Relaxed structures: In0.5Ga0.5As/In0.125Al0.1875Ga0.6875As on In0.25Ga0.75As(001)

Each layer is strained to the substrate's lattice, and an alloy is one quasirandom cell.

Bulk In0.125Al0.1875Ga0.6875As, strained in its (001) plane (3 Al, 16 As, 11 Ga and 2 In atoms), relaxed in r2SCAN+rVV10:
32
Lattice="8.1459 0 0 0 8.1459 0 0 0 11.3221" pbc="T T T"
Ga 4.091 0.017 0.732
Ga 8.128 0.019 0.737
Ga 4.092 4.057 0.73
Ga 8.13 4.058 0.733
As 2.037 0 2.127
As 6.109 0.013 2.15
As 2.024 4.073 2.103
As 6.123 4.06 2.126
Al 2.019 2.052 3.507
Ga 6.124 2.051 3.518
Al 2.021 6.094 3.511
Ga 6.126 6.093 3.518
As 4.08 2.127 4.845
As 8.132 2.035 4.927
As 4.073 6.017 4.867
As -0.001 6.11 4.949
In 4.092 0.011 6.345
Ga 8.119 0.014 6.349
Ga 4.096 4.057 6.337
Ga 8.126 4.059 6.343
As 2.04 3.979 7.696
As 1.938 0.096 7.783
As 6.111 4.072 7.787
As 6.197 8.143 7.871
Al 2.021 2.056 9.215
Ga 6.127 2.052 9.229
In 2.024 6.089 9.218
Ga 6.128 6.092 9.232
As 4.073 2.038 10.613
As 0.003 2.052 10.638
As 4.165 6.109 10.695
As 8.058 6.1 10.72

A superlattice of the two layers (5 Al, 48 As, 29 Ga and 14 In atoms), relaxed in r2SCAN:
96
Lattice="8.1459 0 0 0 8.1459 0 0 0 34.9051" pbc="T T T"
Ga 4.087 4.092 0.666
Ga 8.127 4.097 0.662
Ga 4.093 8.123 0.693
In 8.128 8.13 0.729
As 2.035 4.081 2.018
As 6.105 4.151 2.095
As 2.155 0.002 2.155
As 5.992 8.058 2.23
Ga 6.066 6.062 3.648
In 2.085 2.087 3.694
In 6.07 2.075 3.695
In 2.075 6.068 3.697
As 8.026 6.105 5.103
As 0.005 2.03 5.237
As 4.191 6 5.232
As 4.078 2.146 5.367
Ga 4.117 4.115 6.794
In 8.108 4.111 6.779
In 4.111 8.106 6.79
In 8.099 8.098 6.785
As 2.141 4.181 8.227
As 6.01 4.078 8.345
As 2.032 8.036 8.347
As 6.105 0.005 8.465
In 2.072 2.073 9.779
Ga 6.07 2.078 9.797
Ga 2.075 6.069 9.774
Ga 6.078 6.077 9.784
As 0.002 5.999 11.113
As 8.041 2.152 11.224
As 4.079 6.103 11.231
As 4.177 2.039 11.343
In 8.109 8.112 12.646
Ga 4.106 4.108 12.689
Ga 8.104 4.115 12.67
Ga 4.116 8.108 12.682
As 2.029 4.078 14.007
As 2.129 0.003 14.077
As 6.108 4.187 14.141
As 6.022 8.032 14.212
In 2.058 2.058 15.654
In 6.089 2.053 15.661
In 2.052 6.094 15.652
Ga 6.086 6.094 15.701
As 0.001 2.026 17.246
As 4.148 6.093 17.213
As 8.063 6.116 17.162
As 4.072 2.049 17.299
Ga 4.082 4.093 18.648
Ga 8.131 4.091 18.571
Ga 4.083 8.125 18.627
Ga 8.131 8.124 18.609
As 2.001 4.095 19.992
As 6.138 4.084 20.005
As 2.029 8.122 20.02
As 6.113 8.131 20.032
Al 2.011 2.052 21.378
Ga 6.131 2.051 21.382
Al 2.013 6.092 21.424
Ga 6.132 6.091 21.429
As 4.081 2.125 22.717
As 8.131 2.034 22.811
As 4.072 6.015 22.77
As 8.145 6.11 22.863
In 4.092 0.017 24.242
Ga 8.119 0.019 24.248
Ga 4.097 4.049 24.231
Ga 8.127 4.052 24.241
As 2.04 3.974 25.595
As 1.935 0.098 25.684
As 6.112 4.068 25.687
As 6.201 8.144 25.772
Al 2.016 2.056 27.118
Ga 6.132 2.052 27.131
In 2.02 6.087 27.12
Ga 6.135 6.09 27.138
As 4.072 2.033 28.5
As 0.004 2.061 28.554
As 4.165 6.115 28.593
As 8.06 6.091 28.646
Ga 4.092 4.052 29.93
Ga 4.093 0.025 29.955
Ga 8.131 0.025 29.97
Ga 8.13 4.052 30.005
As 2.068 4.063 31.344
As 2.043 0.012 31.358
As 6.107 0.026 31.38
As 6.081 4.049 31.367
Al 2.056 6.1 32.726
Ga 6.09 6.1 32.734
Al 2.058 2.048 32.769
Ga 6.09 2.048 32.785
As 8.141 2.117 34.127
As 0.002 6.035 34.076
As 4.082 2.027 34.205
As 4.072 6.117 34.154
